Relaxed structures from a DFT study of one Nb atom on free-standing monolayer h-BN with a single B vacancy

They can include metastable forms and reference structures, such as a clean host or a free molecule. Learned potentials proposed many of the starting structures, and made any amorphous part.

A slab (B35N36Nb), relaxed in r2SCAN+rVV10:
72
Lattice="14.9964 0 0 -7.4982 12.9873 0 0 0 14" pbc="T T F"
N -2.504 5.776 6.032
N -0.002 5.78 6.034
N 2.5 5.776 6.031
B -1.253 6.498 5.998
B 1.249 6.498 5.998
B 3.749 6.491 6.037
B 11.244 6.491 6.038
N -3.75 7.932 6.029
N -1.252 7.94 5.956
N 1.249 7.94 5.956
N 3.746 7.932 6.029
B -2.503 8.659 6.005
B -0.002 8.662 5.959
B 2.499 8.659 6.005
N -0.002 10.105 5.983
B -1.252 10.825 6.035
B 1.248 10.825 6.036
B 7.496 0.002 6.098
N 7.496 1.443 6.135
N 6.246 3.605 6.145
N 8.747 3.605 6.146
B 4.995 4.324 6.137
B 7.496 4.324 6.128
B 9.997 4.324 6.138
N 4.997 5.768 6.08
N 7.496 5.767 6.118
N 9.996 5.768 6.081
B 6.248 6.489 6.116
B 8.745 6.488 6.116
B 4.992 8.644 6.145
B 10.001 8.644 6.145
N -2.502 10.103 6.053
N 2.498 10.103 6.054
N -1.251 12.268 6.088
N 1.247 12.268 6.089
B 5.001 0.001 6.199
B 9.991 0.001 6.201
N 4.99 1.444 6.235
N 10.002 1.444 6.237
B 6.243 2.163 6.164
B 8.75 2.163 6.166
N 3.745 3.605 6.212
N 11.248 3.605 6.214
B -2.507 4.341 6.164
B -0.002 4.349 6.207
B 2.503 4.341 6.162
N 6.248 7.931 6.178
N 8.745 7.931 6.178
B -3.746 10.818 6.205
B 3.742 10.818 6.207
B 3.736 2.163 6.337
B 11.256 2.163 6.339
N -1.261 3.639 6.29
N 1.257 3.639 6.289
B 7.496 8.651 6.29
N -4.987 10.075 6.262
N 4.983 10.075 6.264
N -3.739 12.265 6.296
N 3.734 12.265 6.299
N 7.497 10.084 6.54
N 2.49 1.451 6.585
N 12.503 1.451 6.587
B -6.207 10.769 6.585
B 6.203 10.768 6.586
B -4.966 12.971 6.6
B 4.962 12.971 6.602
B -1.258 2.245 6.661
B 1.256 2.246 6.66
N -6.102 12.153 6.935
N 6.097 12.153 6.938
N -0.001 1.702 7.098
Nb 7.496 12.965 8.044

A slab (B35N36Nb), relaxed in r2SCAN+rVV10:
72
Lattice="14.9964 0 0 -7.4982 12.9873 0 0 0 14" pbc="T T F"
B 7.492 0.006 6.04
N -2.508 5.778 6.028
B -1.255 6.495 6.004
B 1.246 6.495 6.035
B 11.239 6.496 6.038
N -3.752 7.936 6.033
N -1.253 7.937 5.957
N 1.248 7.938 5.983
B -2.502 8.658 5.999
B -0.002 8.659 5.959
B 2.497 8.66 6.036
N -2.498 10.101 6.036
N -0.002 10.103 5.958
B -1.251 10.825 6
B 1.246 10.826 6.006
N -1.251 12.269 6.034
N 1.24 12.27 6.03
B 9.977 0.006 6.144
N 7.489 1.448 6.083
B 6.238 2.169 6.14
B 8.738 2.171 6.117
N 6.24 3.611 6.148
N 8.738 3.613 6.119
B 7.489 4.334 6.129
B 9.987 4.334 6.116
B 12.482 4.343 6.144
N -0.004 5.774 6.053
N 2.496 5.774 6.088
N 4.993 5.775 6.136
N 7.491 5.777 6.147
N 9.988 5.777 6.081
B 3.745 6.496 6.099
B 8.739 6.5 6.139
N 3.746 7.938 6.088
N 2.496 10.104 6.054
B 5.006 0.002 6.166
N 4.99 1.445 6.216
N 9.988 1.45 6.177
N 3.741 3.604 6.238
N 11.237 3.612 6.177
B -0.007 4.339 6.206
B 2.496 4.335 6.201
B 4.99 4.329 6.167
B 6.244 6.501 6.166
N 6.247 7.945 6.237
N 8.742 7.943 6.215
B 4.992 8.657 6.2
B 10 8.65 6.165
B -3.738 10.816 6.209
B 3.737 10.824 6.205
B 3.736 2.159 6.341
B 11.236 2.171 6.289
N -1.27 3.636 6.262
N 1.249 3.622 6.298
B 7.497 8.671 6.339
N -4.981 10.08 6.291
N 4.986 10.094 6.297
N -3.723 12.261 6.292
N 3.714 12.27 6.261
N 12.476 1.455 6.538
N 2.496 1.435 6.589
B -1.28 2.233 6.586
B 1.246 2.207 6.604
N 7.504 10.107 6.585
B 6.211 10.804 6.599
B 4.925 12.98 6.583
B -6.188 10.779 6.661
B -4.931 12.956 6.662
N -0.03 1.633 6.941
N 6.072 12.197 6.932
N -6.031 12.139 7.098
Nb 14.972 0.012 8.043
